Relaxed structures: Pnma PdSi(111) on Fm-3m CaO(100)

2 cells of PdSi(111) on 8 of CaO(100), with [1-10] along [011]; the film is strained by +3.6% and −0.6% in the plane and −1.3% along its normal. The learned potential PET-MAD placed the film on the substrate, for up to three pairs of terminations. DFT then relaxed up to 6 Å on each side of the interface, with the rest of the substrate held and the rest of the film rigid, and the same atoms of each slab alone.

The interface (64 Ca, 64 O, 40 Pd and 40 Si atoms), relaxed in r2SCAN+rVV10:
208
Lattice="-6.7783 0 0 -3.3892 -13.5567 0 0 0 44.8" pbc="T T F"
Ca -8.472 -11.865 6.978
Ca -5.083 -11.865 6.978
O -6.779 -10.171 7.009
O -3.39 -10.171 7.009
Ca -8.472 -8.476 6.978
Ca -5.083 -8.476 6.978
O -6.779 -6.781 7.009
O -3.39 -6.781 7.009
Ca -5.083 -5.087 6.978
Ca -1.694 -5.087 6.978
O -6.779 -3.392 7.009
O -3.39 -3.392 7.009
Ca -5.083 -1.698 6.978
Ca -1.694 -1.698 6.978
O -3.39 -0.003 7.009
O -0.001 -0.003 7.009
Ca -6.778 -10.169 9.344
Ca -3.389 -10.169 9.344
Ca -6.778 -6.779 9.344
Ca -3.389 -6.779 9.344
Ca -6.778 -3.39 9.344
Ca -3.389 -3.39 9.344
Ca -6.778 -0.001 9.344
Ca -3.389 -0.001 9.344
O -8.474 -11.862 9.353
O -5.085 -11.862 9.353
O -8.474 -8.473 9.353
O -5.085 -8.473 9.353
O -5.085 -5.084 9.353
O -1.695 -5.084 9.353
O -5.085 -1.695 9.353
O -1.695 -1.695 9.353
Ca -8.473 -11.862 11.735
Ca -5.084 -11.862 11.735
O -6.778 -10.167 11.735
O -3.389 -10.167 11.735
Ca -8.473 -8.473 11.735
Ca -5.084 -8.473 11.735
O -6.778 -6.778 11.735
O -3.389 -6.778 11.735
Ca -5.084 -5.084 11.735
Ca -1.695 -5.084 11.735
O -6.778 -3.389 11.735
O -3.389 -3.389 11.735
Ca -5.084 -1.695 11.735
Ca -1.695 -1.695 11.735
O -3.389 0 11.735
O 0 0 11.735
O -8.473 -11.862 14.132
O -5.084 -11.862 14.132
Ca -6.778 -10.167 14.132
Ca -3.389 -10.167 14.132
O -8.473 -8.473 14.132
O -5.084 -8.473 14.132
Ca -6.778 -6.778 14.132
Ca -3.389 -6.778 14.132
O -5.084 -5.084 14.132
O -1.695 -5.084 14.132
Ca -6.778 -3.389 14.132
Ca -3.389 -3.389 14.132
O -5.084 -1.695 14.132
O -1.695 -1.695 14.132
Ca -3.389 0 14.132
Ca 0 0 14.132
Ca -8.473 -11.862 16.528
Ca -5.084 -11.862 16.528
O -6.778 -10.167 16.528
O -3.389 -10.167 16.528
Ca -8.473 -8.473 16.528
Ca -5.084 -8.473 16.528
O -6.778 -6.778 16.528
O -3.389 -6.778 16.528
Ca -5.084 -5.084 16.528
Ca -1.695 -5.084 16.528
O -6.778 -3.389 16.528
O -3.389 -3.389 16.528
Ca -5.084 -1.695 16.528
Ca -1.695 -1.695 16.528
O -3.389 0 16.528
O 0 0 16.528
O -8.473 -11.862 18.925
O -5.084 -11.862 18.925
Ca -6.778 -10.167 18.925
Ca -3.389 -10.167 18.925
O -8.473 -8.473 18.925
O -5.084 -8.473 18.925
Ca -6.778 -6.778 18.925
Ca -3.389 -6.778 18.925
O -5.084 -5.084 18.925
O -1.695 -5.084 18.925
Ca -6.778 -3.389 18.925
Ca -3.389 -3.389 18.925
O -5.084 -1.695 18.925
O -1.695 -1.695 18.925
Ca -3.389 0 18.925
Ca 0 0 18.925
Ca -5.078 -1.698 21.232
Ca -8.492 -11.87 21.323
Ca -5.073 -11.867 21.308
O -6.788 -10.17 21.344
Ca -8.486 -8.443 21.29
Ca -5.092 -8.44 21.339
O -6.81 -6.81 21.305
O -3.362 -6.802 21.314
Ca -5.086 -5.087 21.3
Ca -1.675 -5.107 21.294
O -6.727 -3.344 21.314
O -3.409 -3.342 21.304
Ca -1.659 -1.69 21.323
O -6.763 -0.004 21.331
O -3.383 0 21.342
O -3.402 -10.169 21.367
O -8.518 -11.909 23.526
O -1.661 -5.111 23.503
O -5.071 -5.032 23.514
O -5.112 -8.478 23.576
O -1.611 -1.635 23.551
Ca -6.755 -13.548 23.735
Ca -6.822 -10.1 23.72
Ca -3.275 -3.487 23.69
Ca -3.432 -10.173 23.779
Ca -3.462 -6.679 23.845
Ca -6.832 -3.44 23.794
Ca -6.7 -6.65 23.906
O -5.135 -11.824 23.967
Ca -6.735 -0.037 23.981
O -8.592 -8.488 24.096
O -4.877 -1.775 24.381
Si -5.225 -11.733 25.766
Si -8.665 -8.499 25.862
Si -4.406 -1.762 26.052
Si -9.496 -11.915 26.534
Pd -7.362 -10.454 26.541
Si -4.407 -5.176 26.483
Pd -2.54 -3.56 26.545
Si -6.888 -4.502 26.604
Pd -6.817 -13.185 26.708
Si -1.632 -1.257 26.723
Pd -8.349 -6.36 26.816
Si -6.443 -8.107 26.862
Pd -4.205 -7.367 27.494
Pd -6.054 -0.6 27.478
Pd -3.158 -9.95 27.837
Pd -5.122 -3.252 27.928
Si -7.617 -9.588 28.768
Si -2.581 -2.786 28.774
Si -3.505 -12.151 28.932
Pd -7.658 -4.542 28.932
Si -7.648 -13.171 29.036
Pd -5.915 -11.334 28.957
Si -2.524 -6.386 29.045
Si -5.109 -5.492 28.984
Pd -6.775 -7.306 29.242
Pd -1.748 -0.498 29.153
Si -4.928 -9.028 29.302
Si -6.735 -2.177 29.372
Pd -2.511 -8.527 30.236
Pd -4.215 -1.765 30.252
Pd -8.455 -11.277 30.468
Pd -3.349 -4.495 30.495
Si -5.862 -10.774 31.264
Si -7.556 -3.996 31.264
Pd -4.163 -12.531 31.475
Pd -5.857 -5.753 31.475
Si -8.404 -13.412 31.629
Si -7.509 -7.583 31.631
Si -3.321 -6.634 31.629
Si -2.425 -0.804 31.631
Pd -4.975 -8.465 31.788
Pd -6.669 -1.686 31.788
Si -3.269 -10.222 31.997
Si -4.964 -3.444 31.997
Pd -7.474 -9.76 32.781
Pd -2.39 -2.982 32.781
Pd -6.641 -12.463 33.053
Pd -1.558 -5.685 33.053
Si -4.105 -11.969 33.847
Si -5.8 -5.191 33.847
Pd -4.064 -6.929 34.074
Pd -5.758 -0.151 34.074
Si -5.719 -8.768 34.235
Si -8.397 -7.864 34.16
Si -0.635 -1.99 34.235
Si -3.313 -1.085 34.16
Pd -3.244 -9.682 34.354
Pd -4.938 -2.904 34.354
Si -8.248 -11.409 34.555
Si -3.164 -4.63 34.555
Pd -5.745 -10.907 35.339
Pd -7.439 -4.129 35.339
Pd -6.659 -6.846 35.457
Pd -1.575 -0.067 35.457
Si -9.041 -13.114 36.508
Pd -2.223 -8.06 36.53
Si -3.957 -6.336 36.508
Pd -3.917 -1.282 36.53
Si -6.667 -8.982 36.745
Si -1.583 -2.204 36.745
Pd -8.276 -10.794 36.827
Si -3.864 -9.882 36.841
Pd -3.192 -4.015 36.827
Si -5.559 -3.104 36.841
Si -6.488 -12.566 37.166
Si -8.183 -5.787 37.166
Pd -4.142 -12.055 37.585
Pd -5.837 -5.277 37.585
Pd -4.861 -8.05 37.877
Pd -6.556 -1.272 37.877

The strained slab of Pnma PdSi(111) alone (40 Pd and 40 Si atoms), relaxed in r2SCAN+rVV10:
80
Lattice="-6.7783 0 0 -3.3892 -13.5567 0 0 0 25.6" pbc="T T F"
Si -2.318 -8.534 6.997
Si -4.012 -1.755 6.998
Si -9.425 -11.93 7.116
Si -4.341 -5.151 7.116
Si -5.112 -11.332 7.17
Pd -7.485 -10.344 7.195
Si -6.807 -4.554 7.17
Pd -2.401 -3.566 7.195
Si -6.608 -7.978 7.433
Si -1.524 -1.199 7.433
Pd -6.75 -13.062 7.472
Pd -1.667 -6.284 7.473
Pd -4.285 -7.357 8.227
Pd -5.979 -0.579 8.227
Pd -3.381 -10.031 8.685
Pd -5.075 -3.253 8.685
Si -7.663 -9.551 9.405
Si -2.579 -2.773 9.405
Pd -5.921 -11.297 9.63
Pd -7.616 -4.519 9.63
Si -7.612 -13.142 9.72
Si -3.438 -12.251 9.665
Si -2.528 -6.364 9.72
Si -5.133 -5.473 9.665
Pd -6.824 -7.263 9.912
Pd -1.74 -0.484 9.912
Si -5.048 -8.953 10.058
Si -6.743 -2.175 10.058
Pd -2.514 -8.501 10.945
Pd -4.209 -1.723 10.945
Pd -8.435 -11.243 11.146
Pd -3.352 -4.465 11.146
Si -5.863 -10.744 11.959
Si -7.558 -3.965 11.959
Pd -4.164 -12.501 12.17
Pd -5.859 -5.722 12.17
Si -8.406 -13.381 12.324
Si -7.51 -7.552 12.326
Si -3.322 -6.603 12.324
Si -2.427 -0.774 12.326
Pd -4.976 -8.434 12.483
Pd -6.671 -1.656 12.483
Si -3.271 -10.192 12.692
Si -4.965 -3.413 12.692
Pd -7.476 -9.729 13.476
Pd -2.392 -2.951 13.476
Pd -6.643 -12.432 13.747
Pd -1.559 -5.654 13.747
Si -4.107 -11.939 14.542
Si -5.801 -5.16 14.542
Pd -4.065 -6.899 14.768
Pd -5.76 -0.12 14.768
Si -5.721 -8.737 14.929
Si -8.398 -7.833 14.855
Si -0.637 -1.959 14.929
Si -3.314 -1.054 14.855
Pd -3.245 -9.652 15.049
Pd -4.94 -2.873 15.049
Si -8.249 -11.378 15.25
Si -3.165 -4.599 15.25
Pd -5.746 -10.877 16.034
Pd -7.441 -4.098 16.034
Pd -6.661 -6.815 16.152
Pd -1.577 -0.037 16.152
Si -9.042 -13.083 17.203
Pd -2.224 -8.03 17.225
Si -3.958 -6.305 17.203
Pd -3.919 -1.251 17.225
Si -6.669 -8.951 17.44
Si -1.585 -2.173 17.44
Pd -8.277 -10.763 17.521
Si -3.866 -9.851 17.536
Pd -3.194 -3.985 17.521
Si -5.56 -3.073 17.536
Si -6.489 -12.535 17.861
Si -8.184 -5.756 17.861
Pd -4.144 -12.024 18.28
Pd -5.838 -5.246 18.28
Pd -4.862 -8.019 18.572
Pd -6.557 -1.241 18.572

The interface (64 Ca, 64 O, 40 Pd and 40 Si atoms), relaxed in r2SCAN+rVV10:
208
Lattice="-6.7783 0 0 -3.3892 -13.5567 0 0 0 44.8" pbc="T T F"
Ca -8.472 -11.865 7.046
Ca -5.083 -11.865 7.046
Ca -8.472 -8.476 7.046
Ca -5.083 -8.476 7.046
Ca -5.083 -5.087 7.046
Ca -1.694 -5.087 7.046
Ca -5.083 -1.698 7.046
Ca -1.694 -1.698 7.046
O -6.779 -10.171 7.077
O -3.39 -10.171 7.077
O -6.779 -6.781 7.077
O -3.39 -6.781 7.077
O -6.779 -3.392 7.077
O -3.39 -3.392 7.077
O -3.39 -0.003 7.077
O -0.001 -0.003 7.077
O -8.474 -11.862 9.422
O -5.085 -11.862 9.422
Ca -6.778 -10.169 9.412
Ca -3.389 -10.169 9.412
O -8.474 -8.473 9.422
O -5.085 -8.473 9.422
Ca -6.778 -6.779 9.412
Ca -3.389 -6.779 9.412
O -5.085 -5.084 9.422
O -1.695 -5.084 9.422
Ca -6.778 -3.39 9.412
Ca -3.389 -3.39 9.412
O -5.085 -1.695 9.422
O -1.695 -1.695 9.422
Ca -6.778 -0.001 9.412
Ca -3.389 -0.001 9.412
Ca -8.473 -11.862 11.804
Ca -5.084 -11.862 11.804
O -6.778 -10.167 11.804
O -3.389 -10.167 11.804
Ca -8.473 -8.473 11.804
Ca -5.084 -8.473 11.804
O -6.778 -6.778 11.804
O -3.389 -6.778 11.804
Ca -5.084 -5.084 11.804
Ca -1.695 -5.084 11.804
O -6.778 -3.389 11.804
O -3.389 -3.389 11.804
Ca -5.084 -1.695 11.804
Ca -1.695 -1.695 11.804
O -3.389 0 11.804
O 0 0 11.804
O -8.473 -11.862 14.2
O -5.084 -11.862 14.2
Ca -6.778 -10.167 14.2
Ca -3.389 -10.167 14.2
O -8.473 -8.473 14.2
O -5.084 -8.473 14.2
Ca -6.778 -6.778 14.2
Ca -3.389 -6.778 14.2
O -5.084 -5.084 14.2
O -1.695 -5.084 14.2
Ca -6.778 -3.389 14.2
Ca -3.389 -3.389 14.2
O -5.084 -1.695 14.2
O -1.695 -1.695 14.2
Ca -3.389 0 14.2
Ca 0 0 14.2
Ca -8.473 -11.862 16.597
Ca -5.084 -11.862 16.597
O -6.778 -10.167 16.597
O -3.389 -10.167 16.597
Ca -8.473 -8.473 16.597
Ca -5.084 -8.473 16.597
O -6.778 -6.778 16.597
O -3.389 -6.778 16.597
Ca -5.084 -5.084 16.597
Ca -1.695 -5.084 16.597
O -6.778 -3.389 16.597
O -3.389 -3.389 16.597
Ca -5.084 -1.695 16.597
Ca -1.695 -1.695 16.597
O -3.389 0 16.597
O 0 0 16.597
O -8.473 -11.862 18.993
O -5.084 -11.862 18.993
Ca -6.778 -10.167 18.993
Ca -3.389 -10.167 18.993
O -8.473 -8.473 18.993
O -5.084 -8.473 18.993
Ca -6.778 -6.778 18.993
Ca -3.389 -6.778 18.993
O -5.084 -5.084 18.993
O -1.695 -5.084 18.993
Ca -6.778 -3.389 18.993
Ca -3.389 -3.389 18.993
O -5.084 -1.695 18.993
O -1.695 -1.695 18.993
Ca -3.389 0 18.993
Ca 0 0 18.993
Ca -5.062 -11.848 21.323
O -6.735 -13.522 21.403
O -3.397 -13.507 21.437
Ca -8.455 -11.849 21.427
O -6.744 -10.197 21.414
O -3.397 -10.205 21.428
Ca -8.473 -8.454 21.366
Ca -5.09 -8.469 21.369
O -6.801 -6.771 21.374
O -3.392 -6.774 21.355
Ca -5.104 -5.078 21.365
Ca -1.711 -5.079 21.386
O -6.793 -3.382 21.375
O -3.389 -3.381 21.381
Ca -5.086 -1.708 21.358
Ca -1.679 -1.705 21.382
O -8.471 -8.453 23.628
O -5.078 -8.49 23.617
O -5.139 -5.068 23.625
O -5.062 -1.692 23.62
O -8.345 -11.856 23.745
Ca -3.484 -6.789 23.723
O -1.775 -5.089 23.746
O -1.662 -1.677 23.658
Ca -3.366 -0.129 23.742
Ca -6.799 -10.013 23.838
Ca -6.788 -6.761 23.81
Ca -6.782 -3.374 23.798
Ca -3.458 -3.386 23.814
Ca -3.301 -10.034 23.876
Ca -6.658 -0.09 23.878
O -4.99 -11.776 24.388
Pd -7.694 -12.12 26.023
Pd -2.146 -5.287 25.959
Si -5.124 -11.652 26.082
Si -6.654 -4.802 26.664
Si -6.9 -8.211 26.834
Si -2.574 -7.563 26.764
Si -1.835 -1.488 26.761
Si -4.322 -0.796 26.754
Pd -3.454 -13.389 26.893
Pd -4.321 -9.331 26.935
Pd -5.005 -6.592 26.868
Si -9.417 -10.989 27.142
Si -4.067 -4.229 27.082
Pd -5.915 -2.561 27.1
Pd -6.816 -10.348 27.951
Pd -1.688 -3.575 28.064
Pd -5.991 -13.06 28.202
Pd -7.65 -6.302 28.359
Si -3.465 -12.61 29.103
Si -5.127 -5.841 29.089
Pd -3.402 -7.593 29.243
Pd -5.083 -0.786 29.246
Si -5.045 -9.426 29.335
Si -7.681 -8.52 29.358
Si -6.718 -2.602 29.431
Si -2.596 -1.657 29.357
Pd -4.248 -3.536 29.538
Pd -2.586 -10.322 29.558
Si -7.564 -12.01 29.723
Si -2.522 -5.257 29.766
Pd -5.082 -11.563 30.569
Pd -6.746 -4.773 30.592
Pd -5.891 -7.534 30.828
Pd -0.799 -0.733 30.861
Si -3.319 -7.028 31.621
Si -5.014 -0.249 31.621
Pd -8.399 -8.785 31.832
Pd -3.315 -2.006 31.832
Si -3.272 -10.614 31.988
Si -5.862 -9.665 31.986
Si -4.966 -3.836 31.988
Si -0.778 -2.887 31.986
Pd -7.516 -11.497 32.145
Pd -2.432 -4.718 32.145
Si -5.811 -13.254 32.353
Si -7.505 -6.476 32.353
Pd -3.258 -12.763 33.132
Pd -4.953 -5.985 33.132
Pd -4.122 -8.713 33.379
Pd -5.816 -1.935 33.379
Si -8.355 -8.202 34.195
Si -3.271 -1.424 34.195
Pd -6.629 -9.93 34.38
Pd -1.545 -3.152 34.38
Si -8.268 -11.751 34.597
Si -4.167 -10.862 34.552
Si -3.185 -4.972 34.597
Si -5.861 -4.084 34.552
Pd -5.798 -12.671 34.717
Pd -7.493 -5.892 34.717
Si -5.727 -7.638 34.914
Si -0.643 -0.859 34.914
Pd -3.261 -7.164 35.561
Pd -4.956 -0.386 35.561
Pd -9.182 -9.876 35.885
Pd -4.098 -3.098 35.885
Si -6.573 -9.283 36.823
Si -1.489 -2.505 36.823
Pd -4.862 -10.982 36.915
Pd -6.556 -4.203 36.915
Si -9.049 -12.022 37.118
Si -3.966 -5.243 37.118
Si -6.63 -12.617 37.228
Pd -5.727 -6.951 37.161
Si -1.546 -5.838 37.228
Pd -0.643 -0.173 37.161
Si -3.992 -8.696 37.484
Si -5.687 -1.918 37.484
Pd -8.399 -8.098 37.815
Pd -3.315 -1.32 37.815

The strained slab of Pnma PdSi(111) alone (40 Pd and 40 Si atoms), relaxed in r2SCAN+rVV10:
80
Lattice="-6.7783 0 0 -3.3892 -13.5567 0 0 0 25.6" pbc="T T F"
Pd -7.538 -12.148 6.921
Pd -2.454 -5.369 6.921
Si -5.167 -11.551 7.274
Si -6.862 -4.773 7.274
Si -2.625 -7.618 7.52
Si -4.32 -0.839 7.52
Pd -3.429 -13.325 7.636
Si -6.947 -8.21 7.632
Pd -5.123 -6.546 7.636
Si -1.863 -1.431 7.632
Si -9.362 -10.977 7.895
Pd -4.33 -9.297 7.872
Si -4.278 -4.198 7.895
Pd -6.024 -2.518 7.872
Pd -6.818 -10.347 8.863
Pd -1.734 -3.568 8.863
Pd -5.915 -13.059 9.192
Pd -7.61 -6.281 9.192
Si -3.475 -12.612 9.865
Si -5.17 -5.834 9.865
Pd -3.401 -7.562 10.067
Pd -5.096 -0.783 10.066
Si -5.043 -9.389 10.213
Si -7.721 -8.481 10.185
Si -6.737 -2.611 10.213
Si -2.638 -1.702 10.185
Pd -2.585 -10.315 10.369
Pd -4.28 -3.537 10.369
Si -7.612 -12.024 10.566
Si -2.528 -5.246 10.566
Pd -5.063 -11.527 11.42
Pd -6.757 -4.748 11.42
Pd -5.915 -7.498 11.634
Pd -0.832 -0.72 11.634
Si -3.346 -6.999 12.437
Si -5.041 -0.221 12.437
Pd -8.426 -8.756 12.647
Pd -3.342 -1.978 12.647
Si -3.299 -10.586 12.803
Si -5.889 -9.637 12.801
Si -4.993 -3.808 12.803
Si -0.805 -2.859 12.801
Pd -7.543 -11.468 12.96
Pd -2.459 -4.69 12.96
Si -5.838 -13.226 13.169
Si -7.532 -6.447 13.169
Pd -3.285 -12.735 13.948
Pd -4.98 -5.957 13.948
Pd -4.149 -8.684 14.194
Pd -5.843 -1.906 14.194
Si -8.382 -8.174 15.011
Si -3.298 -1.395 15.011
Pd -6.656 -9.902 15.195
Pd -1.572 -3.123 15.195
Si -8.295 -11.722 15.413
Si -4.194 -10.834 15.367
Si -3.212 -4.944 15.413
Si -5.888 -4.055 15.367
Pd -5.825 -12.642 15.533
Pd -7.52 -5.864 15.533
Si -5.754 -7.609 15.729
Si -0.67 -0.831 15.729
Pd -3.288 -7.136 16.376
Pd -4.983 -0.357 16.376
Pd -9.209 -9.847 16.7
Pd -4.125 -3.069 16.7
Si -6.6 -9.255 17.639
Si -1.516 -2.477 17.639
Pd -4.889 -10.953 17.731
Pd -6.583 -4.175 17.731
Si -9.076 -11.993 17.934
Si -3.993 -5.215 17.934
Si -6.657 -12.588 18.043
Pd -5.754 -6.923 17.976
Si -1.573 -5.81 18.043
Pd -0.67 -0.144 17.976
Si -4.019 -8.668 18.299
Si -5.714 -1.889 18.299
Pd -8.426 -8.07 18.631
Pd -3.342 -1.291 18.631

The interface (64 Ca, 64 O, 40 Pd and 40 Si atoms), relaxed in r2SCAN+rVV10:
208
Lattice="-6.7783 0 0 -3.3892 -13.5567 0 0 0 44.8" pbc="T T F"
Ca -8.472 -11.865 7.129
Ca -5.083 -11.865 7.129
Ca -8.472 -8.476 7.129
Ca -5.083 -8.476 7.129
Ca -5.083 -5.087 7.129
Ca -1.694 -5.087 7.129
Ca -5.083 -1.698 7.129
Ca -1.694 -1.698 7.129
O -6.779 -10.171 7.16
O -3.39 -10.171 7.16
O -6.779 -6.781 7.16
O -3.39 -6.781 7.16
O -6.779 -3.392 7.16
O -3.39 -3.392 7.16
O -3.39 -0.003 7.16
O -0.001 -0.003 7.16
O -8.474 -11.862 9.505
O -5.085 -11.862 9.505
Ca -6.778 -10.169 9.495
Ca -3.389 -10.169 9.495
O -8.474 -8.473 9.505
O -5.085 -8.473 9.505
Ca -6.778 -6.779 9.495
Ca -3.389 -6.779 9.495
O -5.085 -5.084 9.505
O -1.695 -5.084 9.505
Ca -6.778 -3.39 9.495
Ca -3.389 -3.39 9.495
O -5.085 -1.695 9.505
O -1.695 -1.695 9.505
Ca -6.778 -0.001 9.495
Ca -3.389 -0.001 9.495
Ca -8.473 -11.862 11.886
Ca -5.084 -11.862 11.886
O -6.778 -10.167 11.886
O -3.389 -10.167 11.886
Ca -8.473 -8.473 11.886
Ca -5.084 -8.473 11.886
O -6.778 -6.778 11.886
O -3.389 -6.778 11.886
Ca -5.084 -5.084 11.886
Ca -1.695 -5.084 11.886
O -6.778 -3.389 11.886
O -3.389 -3.389 11.886
Ca -5.084 -1.695 11.886
Ca -1.695 -1.695 11.886
O -3.389 0 11.886
O 0 0 11.886
O -8.473 -11.862 14.283
O -5.084 -11.862 14.283
Ca -6.778 -10.167 14.283
Ca -3.389 -10.167 14.283
O -8.473 -8.473 14.283
O -5.084 -8.473 14.283
Ca -6.778 -6.778 14.283
Ca -3.389 -6.778 14.283
O -5.084 -5.084 14.283
O -1.695 -5.084 14.283
Ca -6.778 -3.389 14.283
Ca -3.389 -3.389 14.283
O -5.084 -1.695 14.283
O -1.695 -1.695 14.283
Ca -3.389 0 14.283
Ca 0 0 14.283
Ca -8.473 -11.862 16.68
Ca -5.084 -11.862 16.68
O -6.778 -10.167 16.68
O -3.389 -10.167 16.68
Ca -8.473 -8.473 16.68
Ca -5.084 -8.473 16.68
O -6.778 -6.778 16.68
O -3.389 -6.778 16.68
Ca -5.084 -5.084 16.68
Ca -1.695 -5.084 16.68
O -6.778 -3.389 16.68
O -3.389 -3.389 16.68
Ca -5.084 -1.695 16.68
Ca -1.695 -1.695 16.68
O -3.389 0 16.68
O 0 0 16.68
O -8.473 -11.862 19.076
O -5.084 -11.862 19.076
Ca -6.778 -10.167 19.076
Ca -3.389 -10.167 19.076
O -8.473 -8.473 19.076
O -5.084 -8.473 19.076
Ca -6.778 -6.778 19.076
Ca -3.389 -6.778 19.076
O -5.084 -5.084 19.076
O -1.695 -5.084 19.076
Ca -6.778 -3.389 19.076
Ca -3.389 -3.389 19.076
O -5.084 -1.695 19.076
O -1.695 -1.695 19.076
Ca -3.389 0 19.076
Ca 0 0 19.076
Ca -8.494 -11.841 21.446
Ca -8.487 -8.466 21.447
Ca -5.072 -8.478 21.448
O -6.773 -6.764 21.447
Ca -5.083 -1.7 21.449
Ca -5.102 -11.849 21.47
O -6.781 -10.167 21.457
O -3.413 -10.172 21.478
O -3.375 -6.765 21.473
Ca -5.056 -5.072 21.454
Ca -1.688 -5.072 21.469
O -6.788 -3.372 21.492
O -3.358 -3.374 21.502
Ca -1.696 -1.695 21.482
O -3.386 -0.007 21.477
O -0.029 0.001 21.485
O -8.517 -11.848 23.726
O -8.481 -8.46 23.736
O -5.037 -5.07 23.729
O -5.08 -1.692 23.747
Ca -10.152 -13.498 23.835
Ca -6.854 -10.12 23.819
O -5.095 -8.476 23.761
Ca -6.704 -6.778 23.755
O -1.647 -5.087 23.849
Ca -3.501 -0.016 23.815
O -5.157 -11.871 23.862
Ca -3.396 -10.136 23.925
Ca -3.375 -6.795 23.881
Ca -6.683 -3.356 23.876
Ca -3.405 -3.409 23.947
O -1.681 -1.665 23.946
Pd -5.807 -11.929 26.035
Pd -7.921 -5.146 26.029
Pd -1.621 -1.258 26.179
Pd -6.741 -7.986 26.503
Si -4.365 -7.474 26.943
Si -6.081 -0.699 26.886
Si -6.937 -10.218 27.213
Si -6.035 -4.296 27.199
Si -2.029 -3.339 27.211
Pd -4.38 -2.454 27.206
Si -4.154 -10.973 27.33
Pd -2.531 -9.212 27.255
Si -3.38 -0.115 27.433
Pd -8.615 -11.996 27.456
Si -1.805 -6.849 27.525
Pd -3.658 -5.182 27.494
Pd -4.325 -13.189 28.439
Pd -5.97 -6.365 28.567
Pd -6.928 -2.339 28.62
Pd -5.127 -9.105 28.734
Si -2.65 -8.59 29.518
Si -4.372 -1.831 29.47
Pd -7.683 -10.322 29.662
Pd -2.608 -3.533 29.673
Si -9.31 -12.187 29.807
Si -5.187 -11.278 29.822
Si -6.889 -4.445 29.823
Pd -6.87 -13.09 29.934
Si -4.202 -5.388 29.874
Pd -1.759 -6.29 29.966
Si -6.794 -8.036 30.205
Si -1.712 -1.243 30.185
Pd -4.245 -7.56 31.028
Pd -5.949 -0.783 30.986
Pd -3.399 -10.284 31.266
Pd -5.093 -3.506 31.266
Si -7.592 -9.822 32.057
Si -2.509 -3.044 32.057
Pd -5.894 -11.579 32.267
Pd -7.588 -4.801 32.267
Si -7.545 -13.409 32.423
Si -3.357 -12.46 32.421
Si -2.461 -6.631 32.423
Si -5.051 -5.682 32.421
Pd -6.705 -7.513 32.58
Pd -1.622 -0.735 32.58
Si -5 -9.271 32.789
Si -6.695 -2.492 32.789
Pd -2.432 -8.77 33.586
Pd -4.126 -1.992 33.586
Pd -8.393 -11.495 33.803
Pd -3.31 -4.716 33.803
Si -5.857 -11.023 34.662
Si -7.551 -4.244 34.662
Pd -4.13 -12.737 34.762
Pd -5.825 -5.959 34.762
Si -3.297 -6.855 35.011
Si -4.991 -0.076 35.011
Pd -4.978 -8.684 35.119
Si -7.479 -7.746 35.082
Pd -6.673 -1.906 35.119
Si -2.395 -0.968 35.082
Si -3.248 -10.451 35.328
Si -4.942 -3.673 35.328
Pd -7.502 -9.969 36.037
Pd -2.419 -3.191 36.037
Pd -6.613 -12.648 36.531
Pd -1.529 -5.87 36.531
Si -4.243 -12.081 37.216
Si -5.938 -5.303 37.216
Pd -4.125 -6.973 37.286
Pd -5.819 -0.195 37.286
Pd -3.396 -9.721 37.558
Si -5.794 -8.691 37.569
Si -8.25 -8.095 37.608
Pd -5.09 -2.943 37.558
Si -0.71 -1.913 37.569
Si -3.166 -1.317 37.608
Si -8.536 -11.496 37.729
Si -3.452 -4.718 37.729

The strained slab of Pnma PdSi(111) alone (40 Pd and 40 Si atoms), relaxed in r2SCAN+rVV10:
80
Lattice="-6.7783 0 0 -3.3892 -13.5567 0 0 0 25.6" pbc="T T F"
Pd -6.088 -11.93 7.016
Pd -7.783 -5.152 7.016
Pd -6.786 -7.91 7.297
Pd -1.702 -1.132 7.297
Si -4.418 -7.411 7.7
Si -6.112 -0.632 7.7
Si -7.096 -10.092 8.008
Si -2.012 -3.313 8.008
Si -4.256 -10.997 8.096
Pd -2.65 -9.183 8.076
Si -5.951 -4.218 8.096
Pd -4.345 -2.405 8.076
Pd -8.716 -11.923 8.343
Pd -3.633 -5.145 8.343
Si -1.883 -6.874 8.352
Si -3.578 -0.095 8.352
Pd -4.282 -13.109 9.404
Pd -5.977 -6.331 9.404
Pd -5.188 -9.078 9.528
Pd -6.882 -2.299 9.528
Si -2.706 -8.564 10.343
Si -4.401 -1.786 10.343
Pd -7.7 -10.265 10.514
Pd -2.616 -3.487 10.514
Si -9.305 -12.123 10.717
Si -5.216 -11.204 10.666
Si -4.221 -5.345 10.717
Si -6.91 -4.426 10.666
Pd -6.877 -13.034 10.793
Pd -1.794 -6.256 10.793
Si -6.817 -7.987 11.037
Si -1.733 -1.209 11.037
Pd -4.277 -7.516 11.868
Pd -5.972 -0.737 11.868
Pd -3.429 -10.231 12.115
Pd -5.124 -3.453 12.115
Si -7.623 -9.769 12.905
Si -2.54 -2.991 12.905
Pd -5.924 -11.526 13.116
Pd -7.619 -4.748 13.116
Si -7.576 -13.356 13.272
Si -3.388 -12.407 13.27
Si -2.492 -6.578 13.272
Si -5.082 -5.628 13.27
Pd -6.736 -7.46 13.429
Pd -1.653 -0.681 13.429
Si -5.031 -9.217 13.638
Si -6.726 -2.439 13.638
Pd -2.462 -8.717 14.434
Pd -4.157 -1.939 14.434
Pd -8.424 -11.442 14.652
Pd -3.341 -4.663 14.652
Si -5.888 -10.969 15.511
Si -7.582 -4.191 15.511
Pd -4.161 -12.684 15.611
Pd -5.856 -5.906 15.611
Si -7.51 -7.693 15.931
Si -3.327 -6.801 15.86
Si -2.426 -0.915 15.931
Si -5.022 -0.023 15.86
Pd -5.009 -8.631 15.967
Pd -6.704 -1.853 15.967
Si -3.279 -10.398 16.176
Si -4.973 -3.62 16.176
Pd -7.533 -9.916 16.886
Pd -2.45 -3.137 16.886
Pd -6.644 -12.595 17.379
Pd -1.56 -5.817 17.379
Si -4.274 -12.028 18.064
Pd -4.155 -6.92 18.135
Si -5.969 -5.25 18.064
Pd -5.85 -0.142 18.135
Pd -3.427 -9.668 18.406
Si -5.825 -8.638 18.417
Pd -5.121 -2.89 18.406
Si -0.741 -1.86 18.417
Si -8.281 -8.042 18.457
Si -3.197 -1.264 18.457
Si -8.566 -11.443 18.578
Si -3.483 -4.665 18.578
